Relaxed crystal structures

Sn2IF3 (C2221), relaxed in HSE06:
{"group": "C222_1", "cell": {"a": 4.576, "b": 14.137, "c": 9.109}, "sites": [["Sn", "8c", 0.0756, 0.1403, 0.0405], ["I", "4b", 0, 0.4998, 0.25], ["F", "4b", 0, 0.2036, 0.25], ["F", "8c", -0.02, 0.2851, 0.9592]]}

SnF3 (Fm-3m), relaxed in HSE06:
{"group": "Fm-3m", "cell": {"a": 8.735}, "sites": [["Sn", "4a", 0, 0, 0], ["Sn", "4b", 0.5, 0.5, 0.5], ["F", "24e", 0.2261, 0, 0]]}

SnF2 (P41212), relaxed in HSE06:
{"group": "P4_12_12", "cell": {"a": 5.2, "c": 8.984}, "sites": [["Sn", "4a", 0.0159, 0.0159, 0], ["F", "8b", 0.1384, 0.2941, 0.1487]]}

InSnBr3 (R3c), relaxed in HSE06:
{"group": "R3c", "cell": {"a": 8.459, "c": 20.013}, "sites": [["In", "6a", 0, 0, 0], ["Sn", "6a", 0, 0, 0.2003], ["Br", "18b", 0.0871, 0.3908, 0.2866]]}

TlSnI3 (Cmcm), relaxed in HSE06:
{"group": "Cmcm", "cell": {"a": 4.617, "b": 15.302, "c": 11.81}, "sites": [["Tl", "4c", 0, 0.2512, 0.25], ["Sn", "4a", 0, 0, 0], ["I", "4c", 0, 0.923, 0.25], ["I", "8f", 0, 0.3626, 0.5574]]}
